Relaxed structures from a DFT study of an adlayer of acac on Mo(110)

They can include metastable forms and reference structures, such as a clean host or a free molecule. Learned potentials proposed many of the starting structures, and made any amorphous part.

A slab (C5H7Mo64O2), relaxed in rev-vdW-DF2 with the first 32 atoms held:
78
Lattice="10.9074 0 0 -3.6358 10.2836 0 0 0 27.5" pbc="T T F"
Mo 0 0 6
Mo 2.727 0 6
Mo 5.454 0 6
Mo 8.181 0 6
Mo -0.909 2.571 6
Mo 1.818 2.571 6
Mo 4.545 2.571 6
Mo 7.272 2.571 6
Mo -1.818 5.142 6
Mo 0.909 5.142 6
Mo 3.636 5.142 6
Mo 6.363 5.142 6
Mo -2.727 7.713 6
Mo 0 7.713 6
Mo 2.727 7.713 6
Mo 5.454 7.713 6
Mo 0.909 1.285 8.226
Mo 3.636 1.285 8.226
Mo 6.363 1.285 8.226
Mo 9.089 1.285 8.226
Mo 0 3.856 8.226
Mo 2.727 3.856 8.226
Mo 5.454 3.856 8.226
Mo 8.181 3.856 8.226
Mo -0.909 6.427 8.226
Mo 1.818 6.427 8.226
Mo 4.545 6.427 8.226
Mo 7.272 6.427 8.226
Mo -1.818 8.998 8.226
Mo 0.909 8.998 8.226
Mo 3.636 8.998 8.226
Mo 6.363 8.998 8.226
Mo 1.821 2.569 10.45
Mo 0.916 5.144 10.441
Mo -1.807 5.167 10.431
Mo -2.711 7.723 10.432
Mo 2.735 7.715 10.444
Mo 1.82 10.266 10.448
Mo 8.174 0.003 10.471
Mo 10.901 -0.001 10.46
Mo 4.545 2.546 10.453
Mo 7.25 2.569 10.506
Mo 9.99 2.572 10.453
Mo 3.651 5.137 10.46
Mo 6.368 5.131 10.515
Mo 0.007 7.717 10.466
Mo 5.475 7.699 10.487
Mo -0.911 10.281 10.467
Mo 9.148 1.232 12.623
Mo 0.905 1.28 12.606
Mo 3.623 1.259 12.573
Mo 0 3.846 12.587
Mo 2.699 3.824 12.582
Mo -0.903 6.446 12.57
Mo 1.852 6.42 12.585
Mo 4.462 6.435 12.639
Mo -1.829 8.993 12.59
Mo 0.935 9.008 12.595
Mo 3.637 9.023 12.599
Mo 6.365 8.999 12.608
Mo 6.399 1.296 12.681
Mo 5.323 3.816 12.724
Mo 8.321 3.856 12.663
Mo 7.328 6.409 12.717
O 5.283 5.341 14.221
O 6.342 2.784 14.26
C 7.544 3.387 14.689
C 6.52 5.834 14.708
C 7.584 4.838 14.793
H 8.439 1.529 15.343
H 8.449 5.185 15.366
H 5.649 7.601 15.584
C 8.289 2.562 15.707
H 9.274 2.996 15.921
C 6.355 6.801 15.855
H 7.32 7.264 16.106
H 7.709 2.504 16.647
H 5.97 6.278 16.749

A slab (C5H7Mo64O2), relaxed in rev-vdW-DF2 with the first 32 atoms held:
78
Lattice="10.9074 0 0 -3.6358 10.2836 0 0 0 27.5" pbc="T T F"
Mo 0 0 6
Mo 2.727 0 6
Mo 5.454 0 6
Mo 8.181 0 6
Mo -0.909 2.571 6
Mo 1.818 2.571 6
Mo 4.545 2.571 6
Mo 7.272 2.571 6
Mo -1.818 5.142 6
Mo 0.909 5.142 6
Mo 3.636 5.142 6
Mo 6.363 5.142 6
Mo -2.727 7.713 6
Mo 0 7.713 6
Mo 2.727 7.713 6
Mo 5.454 7.713 6
Mo 0.909 1.285 8.226
Mo 3.636 1.285 8.226
Mo 6.363 1.285 8.226
Mo 9.089 1.285 8.226
Mo 0 3.856 8.226
Mo 2.727 3.856 8.226
Mo 5.454 3.856 8.226
Mo 8.181 3.856 8.226
Mo -0.909 6.427 8.226
Mo 1.818 6.427 8.226
Mo 4.545 6.427 8.226
Mo 7.272 6.427 8.226
Mo -1.818 8.998 8.226
Mo 0.909 8.998 8.226
Mo 3.636 8.998 8.226
Mo 6.363 8.998 8.226
Mo -1.799 5.155 10.444
Mo 1.799 10.268 10.432
Mo 4.517 10.26 10.426
Mo 2.712 0.014 10.465
Mo -0.903 2.567 10.496
Mo 1.809 2.57 10.472
Mo 4.561 2.563 10.46
Mo 7.284 2.556 10.49
Mo 3.642 5.139 10.456
Mo 6.383 5.13 10.48
Mo 0.915 5.159 10.457
Mo -2.719 7.714 10.454
Mo -0.001 7.721 10.465
Mo 2.729 7.703 10.466
Mo 5.464 7.701 10.46
Mo 7.254 10.279 10.47
Mo 3.64 1.287 12.586
Mo 6.394 1.279 12.643
Mo -0.007 3.944 12.626
Mo 2.817 3.861 12.585
Mo 5.38 3.907 12.642
Mo -0.884 6.433 12.606
Mo 1.835 6.445 12.589
Mo 4.577 6.418 12.617
Mo 7.298 6.45 12.605
Mo 6.383 8.949 12.603
Mo -1.827 9.021 12.598
Mo 0.923 9.031 12.587
Mo 3.645 8.99 12.557
Mo 9.099 1.197 12.691
Mo 0.952 1.323 12.721
Mo 8.248 3.926 12.683
O 6.743 2.934 14.038
O 0.442 2.61 14.313
C 7.63 1.9 14.539
C 8.977 2.509 14.466
C 10.248 1.793 14.64
H 9.009 3.611 14.739
H 6.027 0.93 15.614
H 0.596 0.408 15.704
C 10.532 0.907 15.829
C 7.076 1.225 15.771
H 9.767 0.128 15.94
H 7.644 0.314 15.998
H 7.127 1.906 16.639
H -0.342 1.511 16.754

A slab (C5H7Mo64O2), relaxed in rev-vdW-DF2 with the first 32 atoms held:
78
Lattice="10.9074 0 0 -3.6358 10.2836 0 0 0 27.5" pbc="T T F"
Mo 0 0 6
Mo 2.727 0 6
Mo 5.454 0 6
Mo 8.181 0 6
Mo -0.909 2.571 6
Mo 1.818 2.571 6
Mo 4.545 2.571 6
Mo 7.272 2.571 6
Mo -1.818 5.142 6
Mo 0.909 5.142 6
Mo 3.636 5.142 6
Mo 6.363 5.142 6
Mo -2.727 7.713 6
Mo 0 7.713 6
Mo 2.727 7.713 6
Mo 5.454 7.713 6
Mo 0.909 1.285 8.226
Mo 3.636 1.285 8.226
Mo 6.363 1.285 8.226
Mo 9.089 1.285 8.226
Mo 0 3.856 8.226
Mo 2.727 3.856 8.226
Mo 5.454 3.856 8.226
Mo 8.181 3.856 8.226
Mo -0.909 6.427 8.226
Mo 1.818 6.427 8.226
Mo 4.545 6.427 8.226
Mo 7.272 6.427 8.226
Mo -1.818 8.998 8.226
Mo 0.909 8.998 8.226
Mo 3.636 8.998 8.226
Mo 6.363 8.998 8.226
Mo 2.727 0.008 10.444
Mo -1.798 5.16 10.431
Mo 0.913 5.161 10.432
Mo -2.727 7.721 10.441
Mo 5.451 7.715 10.45
Mo 1.801 10.28 10.448
Mo 10.898 0.012 10.46
Mo 1.798 2.587 10.486
Mo 4.55 2.565 10.47
Mo 7.277 2.55 10.506
Mo 9.986 2.572 10.515
Mo 3.637 5.135 10.46
Mo 6.367 5.135 10.453
Mo 0.001 7.721 10.466
Mo 2.725 7.71 10.467
Mo 4.521 10.276 10.453
Mo 0.943 1.209 12.639
Mo 3.659 1.295 12.599
Mo 2.727 3.859 12.608
Mo 5.384 3.894 12.623
Mo -0.894 6.439 12.57
Mo 1.817 6.415 12.59
Mo 4.54 6.422 12.606
Mo 7.262 6.424 12.587
Mo -1.836 9.028 12.585
Mo 0.91 9.026 12.595
Mo 3.615 8.977 12.573
Mo 6.342 8.961 12.581
Mo 9.095 1.148 12.723
Mo 6.36 1.324 12.682
Mo -0.036 3.903 12.717
Mo 8.134 3.988 12.663
O -0.361 1.615 14.222
O 7.783 1.767 14.259
C -0.307 2.946 14.707
C 7.953 3.101 14.688
C 9.31 3.62 14.79
H 5.905 3.327 15.349
H -1.557 4.552 15.363
H 1.649 2.709 15.582
C 6.93 3.528 15.71
C 0.662 3.113 15.853
H 7.014 4.601 15.925
H 0.781 4.177 16.1
H 7.072 2.961 16.649
H 0.295 2.581 16.75

A slab (C5H7Mo64O2), relaxed in rev-vdW-DF2 with the first 32 atoms held:
78
Lattice="10.9074 0 0 -3.6358 10.2836 0 0 0 27.5" pbc="T T F"
Mo 0 0 6
Mo 2.727 0 6
Mo 5.454 0 6
Mo 8.181 0 6
Mo -0.909 2.571 6
Mo 1.818 2.571 6
Mo 4.545 2.571 6
Mo 7.272 2.571 6
Mo -1.818 5.142 6
Mo 0.909 5.142 6
Mo 3.636 5.142 6
Mo 6.363 5.142 6
Mo -2.727 7.713 6
Mo 0 7.713 6
Mo 2.727 7.713 6
Mo 5.454 7.713 6
Mo 0.909 1.285 8.226
Mo 3.636 1.285 8.226
Mo 6.363 1.285 8.226
Mo 9.089 1.285 8.226
Mo 0 3.856 8.226
Mo 2.727 3.856 8.226
Mo 5.454 3.856 8.226
Mo 8.181 3.856 8.226
Mo -0.909 6.427 8.226
Mo 1.818 6.427 8.226
Mo 4.545 6.427 8.226
Mo 7.272 6.427 8.226
Mo -1.818 8.998 8.226
Mo 0.909 8.998 8.226
Mo 3.636 8.998 8.226
Mo 6.363 8.998 8.226
Mo 8.198 0.004 10.447
Mo 1.818 2.563 10.441
Mo 4.548 2.569 10.45
Mo 0.889 5.124 10.432
Mo 9.086 5.123 10.433
Mo 7.272 10.276 10.443
Mo 5.478 0.008 10.453
Mo 7.274 2.574 10.467
Mo 9.998 2.563 10.466
Mo 3.632 5.15 10.453
Mo 6.362 5.149 10.46
Mo -2.706 7.697 10.487
Mo 0.013 7.712 10.515
Mo 2.722 7.734 10.506
Mo 5.449 7.719 10.47
Mo -0.899 10.272 10.46
Mo 0.928 1.256 12.585
Mo 3.658 1.323 12.581
Mo 6.384 1.308 12.572
Mo 9.09 1.259 12.594
Mo -0.015 3.846 12.571
Mo 2.737 3.86 12.587
Mo 5.459 3.863 12.606
Mo 8.183 3.869 12.59
Mo 4.615 6.391 12.624
Mo 7.273 6.426 12.608
Mo 6.341 8.99 12.599
Mo -1.852 9.074 12.639
Mo 1.867 6.296 12.662
Mo -0.871 6.381 12.719
Mo 3.64 8.962 12.68
Mo 0.905 9.137 12.723
O -0.546 8.662 14.219
O 2.221 8.527 14.261
C 2.056 7.192 14.688
C -0.592 7.333 14.71
C 0.704 6.668 14.797
H 4.111 6.968 15.33
H 0.669 5.736 15.37
H -2.55 7.558 15.584
C 3.089 6.766 15.701
H 3.009 5.692 15.916
C -1.559 7.166 15.858
H -1.668 6.102 16.113
H 2.957 7.333 16.641
H -1.198 7.708 16.751

A slab (C5H7Mo64O2), relaxed in rev-vdW-DF2 with the first 32 atoms held:
78
Lattice="10.9074 0 0 -3.6358 10.2836 0 0 0 27.5" pbc="T T F"
Mo 0 0 6
Mo 2.727 0 6
Mo 5.454 0 6
Mo 8.181 0 6
Mo -0.909 2.571 6
Mo 1.818 2.571 6
Mo 4.545 2.571 6
Mo 7.272 2.571 6
Mo -1.818 5.142 6
Mo 0.909 5.142 6
Mo 3.636 5.142 6
Mo 6.363 5.142 6
Mo -2.727 7.713 6
Mo 0 7.713 6
Mo 2.727 7.713 6
Mo 5.454 7.713 6
Mo 0.909 1.285 8.226
Mo 3.636 1.285 8.226
Mo 6.363 1.285 8.226
Mo 9.089 1.285 8.226
Mo 0 3.856 8.226
Mo 2.727 3.856 8.226
Mo 5.454 3.856 8.226
Mo 8.181 3.856 8.226
Mo -0.909 6.427 8.226
Mo 1.818 6.427 8.226
Mo 4.545 6.427 8.226
Mo 7.272 6.427 8.226
Mo -1.818 8.998 8.226
Mo 0.909 8.998 8.226
Mo 3.636 8.998 8.226
Mo 6.363 8.998 8.226
Mo 0.926 5.145 10.447
Mo 3.636 5.134 10.443
Mo -2.724 7.71 10.45
Mo 5.454 7.705 10.441
Mo 1.814 10.265 10.433
Mo 4.524 10.265 10.431
Mo -0.004 0.007 10.453
Mo 2.726 0.007 10.46
Mo -0.914 2.592 10.506
Mo 1.813 2.577 10.471
Mo 4.565 2.555 10.487
Mo 7.284 2.57 10.515
Mo -1.794 5.15 10.453
Mo 6.373 5.129 10.46
Mo 0.002 7.716 10.467
Mo 2.726 7.705 10.466
Mo 0.979 1.248 12.624
Mo 3.636 1.283 12.608
Mo 2.704 3.847 12.599
Mo 5.418 3.931 12.638
Mo -0.888 6.448 12.573
Mo 1.818 6.399 12.594
Mo 4.563 6.397 12.585
Mo 7.293 6.463 12.582
Mo -1.814 9.003 12.606
Mo 0.91 9.01 12.591
Mo 3.62 8.988 12.571
Mo 6.373 9 12.586
Mo 6.401 1.238 12.72
Mo 9.139 1.154 12.661
Mo 0.003 3.819 12.681
Mo 8.176 3.993 12.724
O 6.725 3.513 14.216
O 9.49 3.379 14.261
C 9.326 2.043 14.687
C 6.678 2.185 14.712
C 7.973 1.519 14.796
H 0.471 1.824 15.335
H 7.938 0.587 15.368
H 4.722 2.415 15.588
C -0.551 1.617 15.703
H 10.28 0.543 15.916
C 5.712 2.02 15.859
H 5.601 0.956 16.113
H -0.688 2.182 16.643
H 6.076 2.56 16.752

A slab (C10H14Mo64O4), relaxed in rev-vdW-DF2 with the first 32 atoms held:
92
Lattice="10.9074 0 0 -3.6358 10.2836 0 0 0 27.5" pbc="T T F"
Mo 0 0 6
Mo 2.727 0 6
Mo 5.454 0 6
Mo 8.181 0 6
Mo -0.909 2.571 6
Mo 1.818 2.571 6
Mo 4.545 2.571 6
Mo 7.272 2.571 6
Mo -1.818 5.142 6
Mo 0.909 5.142 6
Mo 3.636 5.142 6
Mo 6.363 5.142 6
Mo -2.727 7.713 6
Mo 0 7.713 6
Mo 2.727 7.713 6
Mo 5.454 7.713 6
Mo 0.909 1.285 8.226
Mo 3.636 1.285 8.226
Mo 6.363 1.285 8.226
Mo 9.089 1.285 8.226
Mo 0 3.856 8.226
Mo 2.727 3.856 8.226
Mo 5.454 3.856 8.226
Mo 8.181 3.856 8.226
Mo -0.909 6.427 8.226
Mo 1.818 6.427 8.226
Mo 4.545 6.427 8.226
Mo 7.272 6.427 8.226
Mo -1.818 8.998 8.226
Mo 0.909 8.998 8.226
Mo 3.636 8.998 8.226
Mo 6.363 8.998 8.226
Mo -1.814 5.138 10.414
Mo 0.887 5.138 10.426
Mo 1.822 10.28 10.414
Mo 4.523 10.28 10.426
Mo 2.733 0.005 10.49
Mo -0.903 2.563 10.493
Mo 1.818 2.558 10.465
Mo 4.572 2.561 10.451
Mo 7.285 2.561 10.492
Mo 3.624 5.135 10.466
Mo 6.369 5.147 10.49
Mo -2.7 7.702 10.451
Mo 0.013 7.702 10.492
Mo 2.732 7.704 10.493
Mo 5.454 7.699 10.465
Mo 7.26 10.277 10.466
Mo 3.672 1.304 12.59
Mo 2.83 3.821 12.578
Mo 0.021 3.895 12.575
Mo 5.387 3.912 12.633
Mo 7.308 6.446 12.591
Mo 3.657 9.036 12.575
Mo 6.465 8.963 12.578
Mo -1.885 9.054 12.633
Mo 9.125 1.221 12.691
Mo 0.963 1.319 12.742
Mo 6.399 1.288 12.653
Mo 8.277 3.973 12.683
Mo -0.873 6.43 12.653
Mo 1.854 6.363 12.692
Mo 4.598 6.46 12.743
Mo 1.005 9.115 12.683
O 6.788 2.96 14.014
O -0.484 8.102 14.014
O 0.486 2.639 14.336
O 4.121 7.781 14.336
C 7.673 1.925 14.523
C 9.017 2.542 14.46
C 0.401 7.068 14.524
C 1.745 7.684 14.46
C -0.622 1.821 14.638
C 3.013 6.963 14.639
H 9.036 3.641 14.743
H 1.764 8.784 14.742
H 6.058 1.003 15.617
H -1.215 6.146 15.618
H 0.619 0.433 15.714
H 4.253 5.576 15.717
C 10.55 0.926 15.827
C 7.119 1.259 15.762
C 3.277 6.071 15.83
C -0.154 6.403 15.764
H 9.787 0.142 15.917
H 2.514 5.286 15.921
H 7.661 0.328 15.972
H 0.388 5.472 15.976
H 7.201 1.931 16.636
H -0.073 7.076 16.637
H -0.345 1.522 16.76
H 3.29 6.667 16.761

A slab (C10H14Mo64O4), relaxed in rev-vdW-DF2 with the first 32 atoms held:
92
Lattice="10.9074 0 0 -3.6358 10.2836 0 0 0 27.5" pbc="T T F"
Mo 0 0 6
Mo 2.727 0 6
Mo 5.454 0 6
Mo 8.181 0 6
Mo -0.909 2.571 6
Mo 1.818 2.571 6
Mo 4.545 2.571 6
Mo 7.272 2.571 6
Mo -1.818 5.142 6
Mo 0.909 5.142 6
Mo 3.636 5.142 6
Mo 6.363 5.142 6
Mo -2.727 7.713 6
Mo 0 7.713 6
Mo 2.727 7.713 6
Mo 5.454 7.713 6
Mo 0.909 1.285 8.226
Mo 3.636 1.285 8.226
Mo 6.363 1.285 8.226
Mo 9.089 1.285 8.226
Mo 0 3.856 8.226
Mo 2.727 3.856 8.226
Mo 5.454 3.856 8.226
Mo 8.181 3.856 8.226
Mo -0.909 6.427 8.226
Mo 1.818 6.427 8.226
Mo 4.545 6.427 8.226
Mo 7.272 6.427 8.226
Mo -1.818 8.998 8.226
Mo 0.909 8.998 8.226
Mo 3.636 8.998 8.226
Mo 6.363 8.998 8.226
Mo 4.538 2.544 10.443
Mo 9.992 2.544 10.442
Mo -1.796 5.158 10.444
Mo 3.657 5.158 10.444
Mo -2.706 7.723 10.421
Mo 2.748 7.723 10.421
Mo 1.815 10.265 10.449
Mo 7.269 10.265 10.449
Mo 1.793 2.565 10.482
Mo 7.247 2.565 10.482
Mo 0.914 5.131 10.486
Mo 6.368 5.131 10.486
Mo 0.029 7.702 10.487
Mo 5.482 7.702 10.487
Mo -0.921 10.282 10.475
Mo 4.533 10.282 10.475
Mo 3.667 1.218 12.592
Mo 9.12 1.218 12.592
Mo 2.837 3.802 12.626
Mo 8.291 3.802 12.625
Mo -0.976 6.484 12.608
Mo 4.478 6.484 12.608
Mo -1.824 9.011 12.597
Mo 0.945 9.019 12.599
Mo 3.63 9.011 12.598
Mo 6.399 9.019 12.599
Mo 0.934 1.299 12.685
Mo 6.388 1.299 12.686
Mo -0.097 3.826 12.722
Mo 5.357 3.825 12.722
Mo 1.891 6.392 12.718
Mo 7.345 6.392 12.718
O -0.032 5.404 14.161
O 5.422 5.404 14.162
O 0.871 2.779 14.295
O 6.325 2.778 14.296
C 2.11 3.337 14.688
C 7.564 3.337 14.688
C 1.202 5.827 14.73
C 6.657 5.826 14.728
C 2.211 4.777 14.803
C 7.666 4.777 14.802
H 2.972 1.439 15.274
H 8.426 1.44 15.274
H 3.12 5.091 15.328
H 8.575 5.091 15.325
H 0.371 7.609 15.604
H 5.828 7.61 15.605
C 2.873 2.471 15.66
C 8.331 2.473 15.659
H 3.882 2.87 15.835
H 9.341 2.871 15.828
C 1.032 6.776 15.887
C 6.489 6.776 15.885
H 2.006 7.194 16.177
H 7.464 7.195 16.173
H 2.335 2.412 16.625
H 7.797 2.418 16.627
H 0.597 6.256 16.762
H 6.059 6.257 16.763

A slab (C10H14Mo64O4), relaxed in rev-vdW-DF2 with the first 32 atoms held:
92
Lattice="10.9074 0 0 -3.6358 10.2836 0 0 0 27.5" pbc="T T F"
Mo 0 0 6
Mo 2.727 0 6
Mo 5.454 0 6
Mo 8.181 0 6
Mo -0.909 2.571 6
Mo 1.818 2.571 6
Mo 4.545 2.571 6
Mo 7.272 2.571 6
Mo -1.818 5.142 6
Mo 0.909 5.142 6
Mo 3.636 5.142 6
Mo 6.363 5.142 6
Mo -2.727 7.713 6
Mo 0 7.713 6
Mo 2.727 7.713 6
Mo 5.454 7.713 6
Mo 0.909 1.285 8.226
Mo 3.636 1.285 8.226
Mo 6.363 1.285 8.226
Mo 9.089 1.285 8.226
Mo 0 3.856 8.226
Mo 2.727 3.856 8.226
Mo 5.454 3.856 8.226
Mo 8.181 3.856 8.226
Mo -0.909 6.427 8.226
Mo 1.818 6.427 8.226
Mo 4.545 6.427 8.226
Mo 7.272 6.427 8.226
Mo -1.818 8.998 8.226
Mo 0.909 8.998 8.226
Mo 3.636 8.998 8.226
Mo 6.363 8.998 8.226
Mo 4.537 2.544 10.443
Mo 9.991 2.544 10.443
Mo -1.796 5.158 10.444
Mo 3.657 5.157 10.444
Mo -2.706 7.723 10.421
Mo 2.748 7.723 10.42
Mo 1.815 10.265 10.449
Mo 7.269 10.265 10.449
Mo 1.793 2.565 10.482
Mo 7.246 2.565 10.482
Mo 0.914 5.131 10.486
Mo 6.367 5.131 10.486
Mo 0.029 7.702 10.487
Mo 5.482 7.702 10.487
Mo -0.921 10.282 10.475
Mo 4.533 10.282 10.475
Mo 3.667 1.218 12.591
Mo 9.121 1.218 12.592
Mo 2.836 3.803 12.627
Mo 8.29 3.802 12.625
Mo -0.977 6.483 12.609
Mo 4.477 6.484 12.609
Mo -1.824 9.011 12.598
Mo 0.945 9.019 12.599
Mo 3.63 9.011 12.597
Mo 6.399 9.019 12.599
Mo 0.934 1.299 12.686
Mo 6.388 1.298 12.685
Mo -0.097 3.826 12.722
Mo 5.356 3.826 12.722
Mo 1.891 6.393 12.716
Mo 7.344 6.392 12.719
O -0.04 5.403 14.164
O 5.42 5.404 14.162
O 0.877 2.783 14.292
O 6.327 2.779 14.293
C 2.114 3.345 14.688
C 7.566 3.338 14.687
C 1.195 5.831 14.727
C 6.654 5.826 14.73
C 2.209 4.786 14.798
C 7.665 4.778 14.8
H 8.424 1.44 15.279
H 2.973 1.451 15.29
H 3.116 5.105 15.323
H 8.573 5.094 15.325
H 0.36 7.612 15.603
H 5.821 7.606 15.609
C 2.873 2.486 15.669
C 8.327 2.474 15.662
H 3.881 2.886 15.844
H 9.336 2.871 15.836
C 1.025 6.78 15.884
C 6.483 6.772 15.889
H 1.999 7.202 16.17
H 7.457 7.191 16.18
H 2.331 2.434 16.632
H 7.788 2.42 16.627
H 0.597 6.26 16.762
H 6.05 6.25 16.764

A slab (C15H21Mo64O6), relaxed in rev-vdW-DF2 with the first 32 atoms held:
106
Lattice="10.9074 0 0 -3.6358 10.2836 0 0 0 27.5" pbc="T T F"
Mo 0 0 6
Mo 2.727 0 6
Mo 5.454 0 6
Mo 8.181 0 6
Mo -0.909 2.571 6
Mo 1.818 2.571 6
Mo 4.545 2.571 6
Mo 7.272 2.571 6
Mo -1.818 5.142 6
Mo 0.909 5.142 6
Mo 3.636 5.142 6
Mo 6.363 5.142 6
Mo -2.727 7.713 6
Mo 0 7.713 6
Mo 2.727 7.713 6
Mo 5.454 7.713 6
Mo 0.909 1.285 8.226
Mo 3.636 1.285 8.226
Mo 6.363 1.285 8.226
Mo 9.089 1.285 8.226
Mo 0 3.856 8.226
Mo 2.727 3.856 8.226
Mo 5.454 3.856 8.226
Mo 8.181 3.856 8.226
Mo -0.909 6.427 8.226
Mo 1.818 6.427 8.226
Mo 4.545 6.427 8.226
Mo 7.272 6.427 8.226
Mo -1.818 8.998 8.226
Mo 0.909 8.998 8.226
Mo 3.636 8.998 8.226
Mo 6.363 8.998 8.226
Mo 10.879 0.026 10.414
Mo 9.992 2.583 10.436
Mo 3.632 5.126 10.399
Mo -1.799 5.16 10.448
Mo 2.745 7.699 10.421
Mo -2.732 7.758 10.426
Mo 2.713 0.012 10.47
Mo 5.441 0.001 10.474
Mo 8.188 0.006 10.482
Mo 1.8 2.556 10.502
Mo 4.546 2.565 10.455
Mo 7.283 2.596 10.457
Mo 0.918 5.125 10.512
Mo 6.356 5.157 10.498
Mo 0.033 7.688 10.458
Mo 5.462 7.723 10.532
Mo -1.876 9.041 12.53
Mo 6.272 1.275 12.637
Mo 9.047 1.25 12.637
Mo 8.143 3.806 12.639
Mo 2.825 3.86 12.645
Mo -1.019 6.459 12.612
Mo 0.919 8.938 12.594
Mo 3.659 1.212 12.746
Mo 0.873 1.325 12.657
Mo 5.404 3.93 12.66
Mo 4.43 6.429 12.704
Mo 7.406 6.449 12.722
Mo 3.51 8.943 12.678
Mo 6.433 9.006 12.689
Mo -0.165 3.818 12.764
Mo 1.879 6.323 12.768
O 2.188 2.29 14.029
O 5.011 9.986 14.038
O -0.344 5.394 14.24
O 6.887 3.68 14.269
O 6.604 7.646 14.293
O 0.391 10.13 14.348
C 6.396 0.044 14.457
C 7.722 0.709 14.532
C 1.185 3.317 14.534
C 6.971 5.086 14.549
C 5.528 5.567 14.547
C 5.092 0.718 14.641
C 1.884 4.678 14.578
C 0.941 5.822 14.698
C 5.379 7.028 14.672
H 2.754 9.248 14.784
H 4.886 4.996 15.244
H 2.73 4.739 15.289
H 9.25 1.716 15.667
C 8.218 1.367 15.793
H 3.793 1.96 15.82
H 8.744 4.867 15.766
C 7.745 5.321 15.832
H 0.15 7.485 15.797
C 4.823 1.582 15.851
H 0.42 1.782 15.858
H 5.509 2.438 15.884
C 0.718 2.841 15.892
H 4.611 8.648 15.904
H 7.601 2.238 16.035
H 7.872 6.395 16.021
C 0.838 6.641 15.955
C 4.816 7.573 15.959
H -0.143 3.443 16.221
H 3.891 7.044 16.223
H 1.818 7.051 16.234
H 8.185 0.656 16.64
H 1.522 2.949 16.645
H 7.201 4.87 16.685
H 4.95 0.987 16.774
H 0.463 6.032 16.8
H 5.548 7.411 16.773

A slab (C15H21Mo64O6), relaxed in rev-vdW-DF2 with the first 32 atoms held:
106
Lattice="10.9074 0 0 -3.6358 10.2836 0 0 0 27.5" pbc="T T F"
Mo 0 0 6
Mo 2.727 0 6
Mo 5.454 0 6
Mo 8.181 0 6
Mo -0.909 2.571 6
Mo 1.818 2.571 6
Mo 4.545 2.571 6
Mo 7.272 2.571 6
Mo -1.818 5.142 6
Mo 0.909 5.142 6
Mo 3.636 5.142 6
Mo 6.363 5.142 6
Mo -2.727 7.713 6
Mo 0 7.713 6
Mo 2.727 7.713 6
Mo 5.454 7.713 6
Mo 0.909 1.285 8.226
Mo 3.636 1.285 8.226
Mo 6.363 1.285 8.226
Mo 9.089 1.285 8.226
Mo 0 3.856 8.226
Mo 2.727 3.856 8.226
Mo 5.454 3.856 8.226
Mo 8.181 3.856 8.226
Mo -0.909 6.427 8.226
Mo 1.818 6.427 8.226
Mo 4.545 6.427 8.226
Mo 7.272 6.427 8.226
Mo -1.818 8.998 8.226
Mo 0.909 8.998 8.226
Mo 3.636 8.998 8.226
Mo 6.363 8.998 8.226
Mo 0.009 0.023 10.434
Mo 9.975 2.572 10.44
Mo -1.796 5.174 10.441
Mo 3.67 5.155 10.421
Mo -2.707 7.745 10.421
Mo 2.736 7.705 10.427
Mo 5.489 7.735 10.441
Mo -0.912 10.275 10.449
Mo 8.172 0.004 10.515
Mo 4.547 2.533 10.458
Mo 1.79 2.569 10.486
Mo 7.26 2.594 10.472
Mo 0.905 5.133 10.492
Mo 6.374 5.131 10.477
Mo 0.018 7.719 10.476
Mo 1.825 10.252 10.503
Mo 3.635 1.233 12.614
Mo 2.771 3.794 12.618
Mo 1.808 6.327 12.629
Mo -0.917 6.441 12.636
Mo 4.512 6.366 12.6
Mo 7.288 6.443 12.581
Mo 3.629 8.803 12.617
Mo -1.821 9.027 12.568
Mo 9.055 1.157 12.656
Mo 0.964 1.281 12.652
Mo -0.213 3.79 12.735
Mo 5.336 3.789 12.723
Mo 8.23 3.848 12.68
Mo 6.388 9.004 12.682
Mo 0.92 9.073 12.667
Mo 6.362 1.359 12.826
O 0.741 2.741 14.287
O -0.365 5.296 14.305
O 5.019 5.285 14.299
O 5.097 8.735 14.264
O 2.385 9.127 14.27
O 6.317 3.003 14.399
C 7.464 5.164 14.455
C 7.709 0.615 14.572
C 1.954 3.372 14.646
C 2.005 4.841 14.645
C 0.908 5.822 14.637
C 6.214 5.952 14.598
C 5.313 10.084 14.571
C 6.305 0.143 14.707
C 7.501 3.698 14.747
H 8.284 5.644 15.005
H 7.855 1.479 15.202
H 2.892 5.201 15.178
H 2.77 1.572 15.5
H 0.082 7.557 15.613
H 7.173 9.721 15.614
C 9.883 0.016 15.747
C 2.68 2.643 15.747
H 10.165 1.077 15.819
C 0.84 6.78 15.802
H 4.511 0.175 15.884
H 3.687 3.057 15.891
C 6.104 6.696 15.91
H 1.807 7.282 15.947
C 5.564 0.482 15.975
H 5.186 7.292 15.956
H 6.966 7.359 16.063
H 5.604 1.558 16.186
C 8.047 3.472 16.151
H 9.012 3.992 16.236
H 8.206 2.432 16.457
H 2.117 2.728 16.697
H 6.082 5.955 16.731
H 0.573 6.239 16.729
H 5.764 9.989 16.693
H 2.372 10.219 16.828
H 7.349 3.914 16.887
